Relaxed structures from a DFT study of gaseous BH2(NH3); name: amminedihydridoboron

They can include metastable forms and fragments. An ion may have rearranged or come apart. Learned potentials proposed many of the starting structures.

The neutral form of BH2(NH3) (1 B, 5 H and 1 N atoms, doublet), relaxed in ωB97X-D3(BJ):
7
pbc="F F F"
B 0.63 -0.728 0.159
H 0.648 -1.412 -0.828
H 0.418 -1.156 1.261
N -0.276 0.596 -0.104
H -1.273 0.388 -0.188
H -0.163 1.255 0.66
H 0.016 1.057 -0.96

The cation of BH2(NH3) (1 B, 5 H and 1 N atoms, charge +1, singlet), relaxed in ωB97X-D3(BJ):
7
pbc="F F F"
B 0.442 -0.777 0.148
H 0.817 -1.348 -0.816
H 0.522 -1.102 1.281
N -0.288 0.572 -0.108
H -1.3 0.39 -0.174
H -0.173 1.243 0.657
H -0.02 1.021 -0.988

The anion of BH2(NH3) (1 B, 5 H and 1 N atoms, charge -1, singlet), relaxed in ωB97X-D3(BJ):
7
pbc="F F F"
B 0.826 -0.658 0.262
H 0.921 -1.749 0.78
H 1.82 -0.074 -0.088
N -0.415 -0.091 0.073
H -1.269 2.294 -1.018
H -0.622 0.839 -0.359
H -1.262 -0.561 0.351
